Relaxed crystal structures

Mg3V2O8 (R-3m), relaxed in r2SCAN:
{"group": "R-3m", "cell": {"a": 5.991, "c": 13.729}, "sites": [["Mg", "9d", 0.5, 0, 0.5], ["V", "6c", 0, 0, 0.376], ["O", "6c", 0, 0, 0.2445], ["O", "18h", 0.154, 0.846, 0.5824]]}
